Relaxed structures from a DFT study of one Cl2 molecule in organosilicate glass (SiCOH) with one methyl group to three Si (modelled as Si30C10O55H30)

They can include metastable forms, forms that only their symmetry keeps from distorting, and reference structures, such as a clean host or a free molecule. Many lattices were held, and may come from another functional. Learned potentials proposed many of the starting structures, and made any amorphous part.

A cell of the film with one added Cl2 (10 C, 2 Cl, 30 H, 55 O and 30 Si atoms), relaxed in r2SCAN+rVV10:
127
Lattice="12.0529 -0.1665 0.149 -0.1665 11.8521 0.194 0.1479 0.1981 12.4905" pbc="T T T"
O 10.378 0.082 0.251
H 3.261 3.918 0.477
O 3.805 9.133 0.543
C 8.318 9.481 0.55
H 9.397 9.635 0.6
O 4.246 1.091 0.676
Si 2.69 1.567 0.731
Si 8.715 5.389 0.755
H 1.553 3.729 0.921
H 7.84 10.35 1.007
C 2.565 3.361 1.116
O 5.662 7.337 1.124
O 6.645 2.099 1.168
H 10.166 7.324 1.157
H 8.062 8.609 1.155
O 9.299 2.154 1.427
Si 10.096 0.776 1.682
Si 5.466 1.137 1.709
O 7.921 4.346 1.727
H 2.798 6.355 1.664
Si 4.413 8.196 1.728
O 1.89 0.625 1.813
C 9.671 6.57 1.775
Si 7.9 2.763 1.957
H 2.828 3.565 2.159
O 5.892 11.498 2.153
H 10.442 6.01 2.309
C 3.145 7.063 2.424
O 11.458 1.092 2.497
H 9.049 7.081 2.517
O 8.986 11.624 2.704
H 2.279 7.622 2.791
Si 0.73 0.522 2.94
O 4.999 9.127 2.932
O 4.908 1.697 3.139
H 11.751 7.779 3.12
Cl 0.257 4.471 3.21
H 3.559 6.488 3.258
Si 5.732 10.469 3.405
O 7.75 2.416 3.517
O 0.155 10.838 3.471
O 7.219 10.144 3.975
Si 8.599 10.981 4.131
C 11.743 7.943 4.2
O 1.217 1.234 4.303
Cl 10.674 3.893 4.412
H 0.672 7.829 4.446
Si 4.93 1.002 4.614
H 11 7.267 4.636
Si 11.38 9.686 4.63
O 9.775 9.987 4.576
O 4.871 11.241 4.558
O 8.573 0.36 4.987
Si 7.764 1.77 4.984
O 3.624 1.437 5.412
O 6.232 1.514 5.439
H 6.307 7.77 5.457
Si 2.025 1.493 5.69
H 1.794 3.947 5.771
O 8.493 2.849 5.928
H 6.914 6.181 5.952
H 5.175 6.515 5.991
C 6.164 6.95 6.167
O 11.819 9.976 6.161
C 1.53 3.101 6.412
H 0.446 3.118 6.57
O 1.732 0.314 6.761
H 11.914 6.62 6.982
H 2.011 3.233 7.387
Si 8.892 3.222 7.445
O 9.668 4.636 7.439
H 0.709 5.437 7.61
Si 11.312 10.102 7.683
C 0.014 6.263 7.782
Si 6.324 7.542 7.898
O 3.187 10.28 7.946
O 10.476 11.467 7.891
O 9.852 2.055 8.041
O 10.37 8.848 8.042
O 7.765 8.281 8.096
O 5.168 8.628 8.232
Si 1.909 11.229 8.211
O 8.085 0.077 8.3
O 7.538 3.308 8.318
H 3.644 4.629 8.365
Si 9.626 0.525 8.533
H 0.479 6.968 8.478
O 0.591 10.3 8.467
Si 10.474 5.476 8.596
O 6.199 6.286 8.933
Si 9.157 8.218 8.908
Si 4.455 9.904 8.892
O 5.424 11.202 8.923
H 3.085 6.131 9.118
O 9.533 6.671 9.169
O 2.409 0.272 9.335
C 3.585 5.177 9.312
Si 6.729 11.841 9.615
O 10.695 4.453 9.829
Si 7.154 2.998 9.867
O 6.609 1.48 9.985
H 2.963 4.593 9.999
Si 5.278 5.437 9.973
O 9.856 0.442 10.135
O 5.992 4.012 10.298
O 9.029 9.053 10.287
O 3.953 9.536 10.382
O 0.231 0.339 10.699
H 1.301 7.998 10.68
Si 1.827 0.248 10.847
O 8.492 3.195 10.764
O 7.19 10.913 10.843
Si 9.996 3.726 11.084
O 6.659 8.403 11.239
Si 10.91 0.86 11.282
Si 7.851 9.517 11.326
O 10.969 2.471 11.413
O 5.218 6.233 11.401
H 2.503 7.004 11.528
C 1.923 7.931 11.579
O 2.291 1.526 11.711
Si 3.019 9.406 11.701
O 2.102 10.749 11.802
Si 6.356 7.105 12.153
O 9.912 4.771 12.307
O 7.739 6.285 12.305
H 1.251 7.867 12.442

A cell of the film with one added Cl2 (10 C, 2 Cl, 30 H, 55 O and 30 Si atoms), relaxed in r2SCAN+rVV10:
127
Lattice="12.0529 -0.1665 0.149 -0.1665 11.8521 0.194 0.1479 0.1981 12.4905" pbc="T T T"
O 10.398 0.065 0.251
O 3.865 9.183 0.491
H 2.966 3.965 0.586
C 8.283 9.495 0.567
H 9.362 9.645 0.629
O 4.233 1.144 0.698
Si 2.658 1.55 0.758
Si 8.721 5.377 0.766
H 7.802 10.369 1.009
O 5.614 7.31 1.119
O 6.64 2.104 1.194
H 1.345 3.576 1.196
H 10.205 7.29 1.163
H 8.016 8.629 1.177
C 2.404 3.302 1.253
O 9.306 2.128 1.422
Si 10.115 0.755 1.684
Si 5.454 1.145 1.73
H 2.757 6.381 1.709
Si 4.391 8.225 1.699
O 1.889 0.527 1.794
O 7.95 4.329 1.757
C 9.695 6.547 1.782
Si 7.914 2.737 1.973
O 5.882 11.503 2.15
H 2.753 3.476 2.276
H 10.456 5.97 2.319
C 3.018 7.21 2.374
O 11.479 1.078 2.495
H 9.086 7.071 2.524
H 2.131 7.838 2.503
O 9.022 11.598 2.716
Si 0.736 0.469 2.93
O 5.002 9.127 2.91
O 4.897 1.669 3.171
H 11.709 7.731 3.155
H 3.278 6.792 3.35
Cl 5.57 4.886 3.37
Si 5.744 10.458 3.393
O 7.793 2.37 3.527
O 0.134 10.799 3.479
O 7.234 10.111 3.939
Si 8.609 10.947 4.133
C 11.747 7.905 4.232
O 1.249 1.188 4.279
H 0.697 7.811 4.437
Si 4.945 0.968 4.641
O 9.769 9.942 4.596
O 4.91 11.212 4.575
Cl 4.119 4.494 4.667
H 11.03 7.229 4.71
Si 11.375 9.649 4.652
O 8.567 0.313 4.998
Si 7.784 1.739 5.002
O 3.633 1.351 5.457
O 6.245 1.505 5.451
H 6.562 7.846 5.476
H 1.613 3.909 5.564
Si 2.03 1.469 5.674
O 8.525 2.803 5.94
H 5.227 6.751 5.874
H 6.899 6.174 5.958
C 6.248 7.035 6.142
O 11.825 9.949 6.178
C 1.522 3.114 6.311
H 0.469 3.068 6.613
O 1.678 0.346 6.784
H 11.966 6.662 7.046
H 2.107 3.384 7.196
Si 8.936 3.215 7.435
O 9.727 4.624 7.406
H 0.737 5.447 7.642
Si 11.327 10.094 7.704
C 0.042 6.27 7.829
Si 6.337 7.572 7.892
O 3.194 10.324 7.905
O 10.5 11.466 7.895
O 9.892 2.058 8.061
O 10.382 8.849 8.083
O 7.765 8.318 8.152
O 5.162 8.646 8.2
Si 1.909 11.25 8.212
O 8.111 0.085 8.282
O 7.589 3.326 8.318
H 3.64 4.631 8.346
Si 9.651 0.526 8.535
O 0.61 10.298 8.482
Si 10.487 5.468 8.592
H 0.497 6.946 8.559
Si 4.462 9.935 8.847
O 6.179 6.298 8.902
Si 9.166 8.213 8.94
O 5.446 11.221 8.87
H 3.07 6.119 9.119
O 9.525 6.653 9.15
O 2.425 0.292 9.333
C 3.58 5.167 9.3
Si 6.747 11.84 9.586
O 10.683 4.442 9.828
Si 7.167 2.997 9.851
Si 5.277 5.435 9.946
O 6.624 1.478 9.96
H 2.97 4.568 9.985
O 9.862 0.425 10.14
O 5.996 4.01 10.258
O 9.052 9.015 10.341
O 3.961 9.58 10.338
O 0.243 0.35 10.688
H 1.359 8 10.654
Si 1.838 0.267 10.844
O 8.484 3.187 10.782
O 7.191 10.89 10.804
Si 9.99 3.716 11.085
Si 10.918 0.852 11.282
O 6.658 8.387 11.251
Si 7.844 9.507 11.334
O 10.965 2.464 11.416
O 5.223 6.216 11.381
H 2.566 7.025 11.519
C 1.974 7.945 11.559
O 2.294 1.54 11.72
Si 3.05 9.436 11.67
O 2.112 10.762 11.789
Si 6.341 7.089 12.158
O 9.908 4.763 12.308
O 7.723 6.271 12.346
H 1.296 7.881 12.416

A cell of the film with one added Cl2 (10 C, 2 Cl, 30 H, 55 O and 30 Si atoms), relaxed in r2SCAN+rVV10:
127
Lattice="12.0529 -0.1665 0.149 -0.1665 11.8521 0.194 0.1479 0.1981 12.4905" pbc="T T T"
O 10.389 0.073 0.247
O 3.815 9.168 0.524
H 2.903 3.963 0.577
C 8.331 9.482 0.553
H 9.405 9.663 0.617
O 4.209 1.165 0.682
Si 2.628 1.546 0.744
Si 8.721 5.384 0.773
H 7.825 10.329 1.021
O 5.692 7.389 1.101
H 8.092 8.593 1.139
O 6.645 2.077 1.167
C 2.351 3.292 1.245
H 1.289 3.554 1.191
H 10.214 7.272 1.256
O 9.3 2.14 1.432
H 2.772 6.418 1.499
Si 10.095 0.759 1.681
Si 5.436 1.153 1.707
O 7.909 4.327 1.71
Si 4.415 8.212 1.7
O 1.867 0.508 1.769
C 9.67 6.526 1.843
Si 7.895 2.746 1.956
O 5.822 11.496 2.137
H 2.702 3.472 2.266
C 3.158 7.032 2.318
H 10.401 5.932 2.401
O 11.461 1.069 2.495
H 9.038 7.047 2.568
O 8.984 11.606 2.701
H 2.316 7.547 2.789
Si 0.714 0.437 2.906
O 4.959 9.127 2.939
O 4.905 1.718 3.143
H 3.602 6.361 3.058
H 11.66 7.715 3.165
Si 5.685 10.478 3.402
O 0.093 10.768 3.428
O 7.756 2.417 3.52
O 7.178 10.164 3.963
Si 8.573 10.974 4.128
C 11.69 7.899 4.241
O 1.243 1.123 4.263
H 0.638 7.811 4.454
Si 4.92 1.022 4.615
Si 11.332 9.651 4.631
O 9.727 9.959 4.586
O 4.83 11.258 4.559
H 10.973 7.228 4.723
O 8.566 0.356 4.982
Si 7.765 1.773 4.991
O 3.615 1.488 5.407
O 6.229 1.513 5.437
H 1.363 3.829 5.501
H 6.338 7.836 5.466
Si 2.009 1.466 5.651
Cl 2.649 6.166 5.678
O 8.491 2.837 5.943
H 7.143 6.336 5.957
H 5.378 6.428 5.962
O 11.804 9.994 6.144
C 6.291 6.994 6.165
C 1.378 3.064 6.284
Cl 2.787 8.037 6.341
H 0.348 2.935 6.637
O 1.76 0.311 6.754
H 1.978 3.425 7.124
H 12 6.647 7.089
Si 8.941 3.23 7.434
O 9.732 4.639 7.41
H 0.746 5.445 7.728
Si 11.342 10.092 7.682
C 0.046 6.27 7.884
Si 6.379 7.57 7.904
O 3.236 10.296 7.922
O 10.514 11.455 7.928
O 9.909 2.058 8.015
O 7.804 8.332 8.125
O 10.419 8.829 8.053
Si 1.94 11.229 8.202
O 8.114 0.105 8.283
O 5.222 8.654 8.251
O 7.62 3.337 8.355
H 3.68 4.634 8.361
O 0.641 10.275 8.439
Si 9.658 0.541 8.529
Si 10.483 5.473 8.611
H 0.483 6.957 8.615
O 6.243 6.303 8.923
Si 9.197 8.225 8.925
Si 4.501 9.931 8.891
O 5.456 11.236 8.912
H 3.141 6.167 9.06
O 9.527 6.664 9.17
O 2.427 0.268 9.329
C 3.622 5.21 9.291
Si 6.767 11.863 9.605
O 10.665 4.434 9.837
Si 7.187 3.013 9.885
O 6.637 1.496 9.982
H 2.982 4.659 9.989
Si 5.313 5.459 9.959
O 9.853 0.481 10.137
O 6.015 4.028 10.286
O 9.092 9.062 10.307
O 3.973 9.585 10.373
H 1.339 8.038 10.619
O 0.227 0.343 10.667
Si 1.821 0.254 10.834
O 8.493 3.194 10.833
O 7.231 10.921 10.822
Si 10.002 3.726 11.117
O 6.703 8.413 11.21
Si 10.918 0.87 11.283
Si 7.891 9.529 11.319
O 10.987 2.478 11.442
O 5.253 6.255 11.389
H 2.535 7.023 11.451
C 1.951 7.946 11.524
O 2.269 1.533 11.704
Si 3.03 9.428 11.684
O 2.09 10.754 11.789
Si 6.389 7.129 12.141
O 9.938 4.784 12.331
O 7.769 6.308 12.319
H 1.269 7.858 12.376

A cell of the film with one added Cl2 (10 C, 2 Cl, 30 H, 55 O and 30 Si atoms), relaxed in r2SCAN+rVV10:
127
Lattice="12.0529 -0.1665 0.149 -0.1665 11.8521 0.194 0.1479 0.1981 12.4905" pbc="T T T"
O 10.321 0.069 0.231
O 3.821 9.112 0.529
H 2.943 3.972 0.577
C 8.331 9.459 0.571
H 9.412 9.599 0.631
O 4.228 1.165 0.666
Si 8.742 5.384 0.746
Si 2.65 1.56 0.779
H 7.862 10.332 1.027
O 6.644 2.142 1.147
O 5.685 7.312 1.111
H 10.249 7.28 1.133
H 1.34 3.582 1.231
H 8.058 8.587 1.168
C 2.401 3.314 1.266
O 9.304 2.15 1.438
Si 10.103 0.768 1.67
Si 5.462 1.182 1.684
O 7.953 4.357 1.737
H 2.868 6.314 1.671
Si 4.44 8.179 1.709
O 1.928 0.541 1.85
C 9.727 6.548 1.756
Si 7.905 2.772 1.954
O 5.901 11.543 2.108
H 2.774 3.503 2.278
H 10.48 5.96 2.293
O 11.496 1.081 2.437
C 3.176 7.053 2.417
H 9.128 7.083 2.498
H 2.29 7.606 2.739
O 9.031 11.615 2.725
Si 0.725 0.477 2.935
O 5.058 9.143 2.867
O 4.907 1.723 3.122
H 11.626 7.798 3.084
H 3.572 6.514 3.284
Si 5.755 10.497 3.346
O 7.738 2.409 3.507
O 0.112 10.808 3.464
O 7.222 10.178 3.956
C 11.683 7.923 4.167
Si 8.61 10.992 4.15
O 1.176 1.193 4.309
H 0.629 7.792 4.346
O 4.849 11.242 4.488
Si 4.914 1.002 4.581
H 10.959 7.243 4.626
Si 11.362 9.659 4.644
O 9.759 9.986 4.636
O 8.573 0.375 4.995
Si 7.747 1.775 4.981
Cl 3.25 8.979 5.292
O 3.6 1.41 5.378
O 6.213 1.491 5.419
H 6.361 7.799 5.453
H 1.789 3.945 5.629
Si 2.005 1.49 5.675
O 8.45 2.856 5.926
H 7.018 6.235 5.97
H 5.266 6.5 5.959
C 6.232 6.974 6.161
O 11.847 9.932 6.167
C 1.52 3.137 6.317
Cl 2.418 7.545 6.379
H 0.436 3.166 6.473
O 1.72 0.357 6.794
H 11.901 6.635 7.04
H 2.002 3.324 7.282
Si 8.901 3.22 7.422
O 9.688 4.63 7.402
H 0.693 5.424 7.632
Si 11.328 10.084 7.685
Si 6.336 7.56 7.897
O 10.474 11.445 7.856
O 9.868 2.043 7.991
C 12.055 6.084 7.972
O 3.194 10.339 7.992
O 7.766 8.316 8.129
O 10.392 8.829 8.062
O 5.16 8.633 8.223
Si 1.904 11.269 8.243
O 8.091 0.073 8.286
O 7.579 3.316 8.341
H 3.625 4.707 8.332
Si 9.636 0.519 8.495
H 0.46 6.936 8.543
O 0.597 10.319 8.48
Si 10.453 5.457 8.595
O 6.209 6.29 8.916
Si 9.166 8.213 8.922
Si 4.461 9.906 8.907
O 5.447 11.188 8.953
H 3.098 6.182 9.157
O 9.509 6.653 9.159
C 3.586 5.212 9.303
O 2.387 0.316 9.368
Si 6.757 11.833 9.623
O 10.657 4.418 9.814
Si 7.162 2.992 9.874
O 6.625 1.472 9.986
H 2.966 4.608 9.975
Si 5.288 5.44 9.954
O 9.872 0.444 10.096
O 5.986 4.005 10.272
O 9.067 9.034 10.314
O 3.954 9.51 10.385
O 0.216 0.291 10.735
H 1.244 8.036 10.72
O 8.478 3.18 10.806
Si 1.813 0.254 10.882
O 7.239 10.913 10.851
Si 9.991 3.702 11.09
O 6.683 8.402 11.236
Si 10.898 0.84 11.272
Si 7.88 9.509 11.338
O 10.973 2.451 11.409
O 5.243 6.229 11.385
H 2.455 7.01 11.519
C 1.894 7.947 11.597
Si 3.02 9.401 11.704
O 2.232 1.536 11.764
O 2.13 10.76 11.817
Si 6.381 7.094 12.139
O 9.935 4.754 12.306
O 7.769 6.279 12.294
H 1.251 7.888 12.481

A cell of the film with one added Cl2 (10 C, 2 Cl, 30 H, 55 O and 30 Si atoms), relaxed in r2SCAN+rVV10:
127
Lattice="12.0529 -0.1665 0.149 -0.1665 11.8521 0.194 0.1479 0.1981 12.4905" pbc="T T T"
O 10.339 0.059 0.214
H 2.776 3.97 0.529
O 3.807 9.135 0.472
C 8.235 9.492 0.645
O 4.168 1.216 0.669
Si 2.575 1.546 0.707
Si 8.735 5.386 0.727
H 9.305 9.67 0.755
O 6.595 2.157 1.14
H 1.165 3.509 1.115
O 5.651 7.346 1.104
H 10.23 7.293 1.101
H 7.71 10.348 1.072
C 2.235 3.286 1.192
H 7.965 8.611 1.232
O 9.257 2.134 1.382
Si 10.061 0.762 1.644
H 2.72 6.435 1.566
O 1.828 0.494 1.733
Si 5.397 1.223 1.69
O 7.948 4.357 1.718
C 9.732 6.548 1.728
Si 4.393 8.215 1.681
Si 7.875 2.773 1.927
O 5.799 11.571 2.123
H 2.558 3.484 2.22
H 10.503 5.968 2.247
O 11.434 1.085 2.444
C 3.121 7.079 2.355
H 9.138 7.069 2.484
O 8.967 11.623 2.695
H 2.29 7.628 2.807
Si 0.68 0.458 2.879
O 4.942 9.179 2.881
O 4.86 1.785 3.126
H 3.559 6.431 3.12
H 11.667 7.76 3.097
Si 5.645 10.532 3.369
O 0.044 10.802 3.446
O 7.726 2.414 3.483
O 7.13 10.212 3.949
Si 8.537 10.999 4.119
O 1.221 1.171 4.218
C 11.656 7.914 4.177
H 0.591 7.816 4.42
O 4.77 11.307 4.516
Si 4.87 1.069 4.589
H 10.926 7.225 4.613
Si 11.282 9.652 4.618
O 9.677 9.968 4.583
O 8.531 0.379 4.975
Si 7.728 1.794 4.963
O 6.188 1.547 5.408
O 3.572 1.557 5.386
Cl 3.941 4.74 5.406
Si 1.962 1.466 5.633
H 6.89 7.971 5.568
H 1.198 3.813 5.667
H 5.855 6.54 5.707
O 8.453 2.871 5.899
Cl 3.131 6.459 5.978
H 7.568 6.43 6.116
O 11.749 9.915 6.146
C 6.684 7.077 6.167
C 1.241 2.981 6.373
O 1.764 0.235 6.663
H 0.218 2.753 6.697
H 11.913 6.669 7.02
H 1.807 3.297 7.255
Si 8.889 3.236 7.401
O 9.666 4.652 7.403
H 0.689 5.44 7.58
Si 11.312 10.086 7.685
C 0.007 6.267 7.794
Si 6.415 7.56 7.918
O 3.221 10.269 7.907
O 10.519 11.48 7.872
O 9.861 2.061 7.969
O 5.167 8.582 8.12
O 10.368 8.864 8.132
Si 1.932 11.204 8.153
O 8.109 0.065 8.256
O 7.559 3.305 8.31
H 3.617 4.521 8.429
O 7.751 8.389 8.359
O 0.623 10.267 8.419
Si 9.644 0.539 8.484
H 0.489 6.93 8.52
Si 10.464 5.466 8.586
Si 4.487 9.851 8.835
O 6.184 6.254 8.87
O 5.476 11.131 8.914
Si 9.196 8.227 9.045
H 3.063 6.048 9.134
O 9.531 6.654 9.189
O 2.383 0.288 9.26
C 3.586 5.112 9.35
Si 6.772 11.806 9.589
Si 7.167 2.969 9.85
O 10.683 4.41 9.791
O 6.62 1.448 9.945
Si 5.295 5.416 9.949
O 9.859 0.472 10.088
H 3.005 4.549 10.089
O 6.02 3.997 10.287
O 3.972 9.453 10.312
O 9.149 9 10.469
H 1.286 7.982 10.632
O 0.212 0.289 10.67
Si 1.814 0.232 10.779
O 8.503 3.145 10.758
O 7.278 10.903 10.82
Si 10.002 3.694 11.062
O 6.684 8.415 11.238
Si 10.907 0.842 11.254
O 10.992 2.453 11.407
O 5.248 6.238 11.364
Si 7.885 9.513 11.385
H 2.474 6.977 11.488
C 1.909 7.914 11.531
Si 3.026 9.375 11.627
O 2.256 1.506 11.659
O 2.124 10.728 11.697
Si 6.365 7.112 12.14
O 9.913 4.756 12.269
O 7.751 6.297 12.304
H 1.238 7.873 12.395

A cell of the film with one added Cl2 (10 C, 2 Cl, 30 H, 55 O and 30 Si atoms), relaxed in r2SCAN+rVV10:
127
Lattice="12.0529 -0.1665 0.149 -0.1665 11.8521 0.194 0.1479 0.1981 12.4905" pbc="T T T"
H 2.424 3.996 0.283
O 10.572 0.162 0.371
C 1.692 3.192 0.414
O 3.667 9.219 0.461
C 8.416 9.531 0.546
Si 2.57 1.586 0.639
H 9.493 9.708 0.566
Si 8.806 5.482 0.909
O 4.139 1.815 0.969
H 10.365 7.382 1.022
H 7.936 10.404 0.996
O 5.563 7.487 1.14
H 8.193 8.67 1.179
H 1.048 3.454 1.256
O 6.651 2.451 1.353
O 9.318 2.221 1.46
C 9.915 6.683 1.733
Si 4.32 8.385 1.697
O 1.868 0.644 1.793
Si 10.171 0.885 1.76
Si 5.412 1.563 1.889
H 2.759 6.505 1.851
O 5.89 0.006 1.961
O 8.18 4.489 2.044
Si 8.005 2.896 2.128
H 10.722 6.106 2.198
C 3.08 7.316 2.511
H 9.416 7.258 2.518
O 11.491 1.249 2.633
O 9.039 11.72 2.727
H 2.198 7.9 2.786
O 4.892 9.427 2.804
Si 0.754 0.579 2.973
H 11.888 7.784 3.195
Si 5.651 10.728 3.33
O 4.993 2.016 3.401
H 3.489 6.867 3.42
O 0.084 10.91 3.447
Cl 2.884 3.955 3.504
O 7.885 2.398 3.648
Cl 1.101 4.826 3.665
O 7.143 10.302 3.812
Si 8.579 10.994 4.085
O 1.363 1.222 4.319
C 11.821 7.999 4.263
O 9.697 9.895 4.446
H 0.748 7.979 4.564
Si 11.321 9.732 4.591
O 4.867 11.429 4.581
H 11.102 7.302 4.707
Si 4.998 1.16 4.79
O 8.608 0.277 5.05
Si 7.879 1.73 5.109
H 6.3 7.603 5.462
O 6.345 1.547 5.609
O 3.697 1.552 5.624
Si 2.074 1.456 5.764
O 8.686 2.737 6.05
H 6.959 6.044 5.995
H 5.215 6.336 6.066
O 11.679 10.123 6.114
H 1.785 3.871 6.215
C 6.196 6.802 6.203
H 0.323 2.946 6.607
C 1.418 2.932 6.634
O 1.807 0.148 6.672
H 12.023 6.529 7.029
O 9.76 4.621 7.505
Si 8.991 3.202 7.553
H 1.724 2.879 7.686
Si 11.316 10.112 7.675
H 0.804 5.446 7.819
C 0.084 6.267 7.881
Si 6.38 7.457 7.909
O 3.269 10.168 7.876
O 10.359 8.861 7.992
O 7.796 8.244 8.062
Si 1.969 11.082 8.132
O 10.582 11.494 8.062
O 5.219 8.538 8.229
O 9.919 2.07 8.263
O 8.174 0.055 8.398
O 7.595 3.321 8.358
H 3.692 4.647 8.419
O 0.649 10.151 8.366
H 0.498 7.047 8.527
Si 9.7 0.52 8.695
Si 10.524 5.496 8.664
Si 9.175 8.233 8.891
Si 4.513 9.826 8.863
O 5.489 11.125 8.912
O 6.298 6.247 8.997
H 3.207 6.221 9.074
O 9.576 6.702 9.196
O 2.433 0.13 9.254
C 3.64 5.249 9.334
Si 6.754 11.814 9.641
Si 7.16 2.985 9.889
O 10.693 4.503 9.925
O 6.611 1.463 9.973
H 2.961 4.745 10.028
Si 5.332 5.437 10.028
O 9.929 0.396 10.297
O 5.979 3.976 10.32
O 9.042 9.101 10.25
O 3.959 9.462 10.334
H 1.562 7.464 10.606
O 0.38 0.584 10.751
O 8.477 3.198 10.817
O 7.18 10.911 10.899
Si 1.724 11.899 10.97
Si 9.96 3.768 11.154
O 6.743 8.38 11.283
Si 7.899 9.53 11.342
Si 11.002 0.931 11.378
O 10.952 2.537 11.49
O 5.299 6.219 11.464
C 2.106 7.598 11.546
O 1.79 10.379 11.514
Si 2.949 9.232 11.585
O 2.777 0.986 11.72
H 2.81 6.769 11.658
H 1.204 3.359 12.013
Si 6.365 7.145 12.255
O 9.859 4.811 12.371
H 1.373 7.54 12.359
O 7.719 6.337 12.587

A cell of the film (10 C, 30 H, 55 O and 30 Si atoms), relaxed in r2SCAN+rVV10:
125
Lattice="12.0529 -0.1665 0.149 -0.1665 11.8521 0.194 0.1479 0.1981 12.4905" pbc="T T T"
O 10.409 0.08 0.255
H 2.896 3.985 0.546
O 3.818 9.143 0.516
C 8.338 9.483 0.534
H 9.413 9.663 0.576
O 4.216 1.194 0.697
Si 2.633 1.567 0.742
Si 8.745 5.39 0.77
H 7.843 10.335 1.004
O 5.671 7.355 1.131
H 8.11 8.598 1.132
O 6.638 2.134 1.183
C 2.345 3.319 1.219
H 1.281 3.572 1.157
H 10.259 7.28 1.181
O 9.298 2.141 1.42
Si 10.108 0.771 1.683
Si 5.443 1.19 1.722
O 7.958 4.35 1.748
H 2.792 6.371 1.659
Si 4.411 8.214 1.715
O 1.872 0.542 1.78
C 9.733 6.543 1.794
Si 7.911 2.765 1.967
O 5.849 11.538 2.141
H 2.689 3.51 2.24
H 10.481 5.952 2.333
C 3.138 7.088 2.409
O 11.466 1.099 2.504
H 9.128 7.074 2.535
O 9.006 11.61 2.702
H 2.273 7.655 2.765
Si 0.724 0.48 2.922
O 4.974 9.159 2.919
O 4.907 1.738 3.163
H 11.744 7.738 3.159
H 3.547 6.522 3.253
Si 5.708 10.5 3.389
O 0.109 10.809 3.449
O 7.778 2.408 3.525
O 7.198 10.16 3.943
Si 8.59 10.968 4.122
C 11.742 7.922 4.235
O 1.255 1.18 4.273
H 0.681 7.84 4.479
Si 4.936 1.026 4.629
Si 11.353 9.668 4.631
O 9.744 9.949 4.575
O 4.86 11.267 4.556
H 11.016 7.243 4.694
O 8.575 0.341 4.984
Si 7.784 1.763 4.995
O 3.633 1.463 5.436
O 6.247 1.52 5.447
H 6.311 7.749 5.452
H 1.71 3.93 5.638
Si 2.026 1.488 5.67
O 8.523 2.818 5.943
H 6.908 6.159 5.96
H 5.172 6.505 6
O 11.808 9.995 6.15
C 6.165 6.935 6.17
C 1.472 3.109 6.32
H 0.387 3.098 6.476
O 1.731 0.329 6.759
H 11.979 6.662 7.043
H 1.945 3.31 7.287
Si 8.937 3.225 7.439
O 9.735 4.629 7.407
H 0.751 5.449 7.644
Si 11.325 10.104 7.681
C 0.055 6.272 7.827
Si 6.333 7.541 7.895
O 3.205 10.296 7.92
O 10.502 11.471 7.911
O 10.382 8.848 8.034
O 9.887 2.06 8.06
O 7.775 8.281 8.081
O 5.178 8.632 8.222
Si 1.923 11.234 8.198
O 8.109 0.082 8.286
O 7.593 3.343 8.328
H 3.65 4.635 8.385
O 0.615 10.29 8.449
Si 9.646 0.531 8.542
Si 10.499 5.473 8.591
H 0.509 6.951 8.556
O 6.212 6.295 8.942
Si 9.166 8.214 8.893
Si 4.47 9.917 8.869
O 5.444 11.211 8.895
H 3.111 6.153 9.122
O 9.541 6.664 9.143
O 2.42 0.276 9.324
C 3.599 5.194 9.326
Si 6.747 11.845 9.595
O 10.692 4.449 9.827
Si 7.177 3.005 9.861
O 6.63 1.486 9.96
H 2.969 4.625 10.019
Si 5.296 5.441 9.982
O 9.853 0.441 10.147
O 6.005 4.01 10.286
O 9.038 9.044 10.275
O 3.963 9.558 10.359
O 0.235 0.338 10.676
H 1.309 8.01 10.659
Si 1.83 0.254 10.834
O 8.498 3.192 10.787
O 7.196 10.907 10.82
Si 10.005 3.724 11.088
O 6.672 8.4 11.24
Si 10.921 0.859 11.281
Si 7.862 9.516 11.312
O 10.981 2.471 11.414
O 5.248 6.223 11.418
H 2.519 7.013 11.495
C 1.938 7.939 11.554
O 2.282 1.532 11.703
Si 3.03 9.417 11.677
O 2.106 10.754 11.787
Si 6.376 7.11 12.168
O 9.929 4.771 12.309
O 7.767 6.306 12.341
H 1.272 7.872 12.421
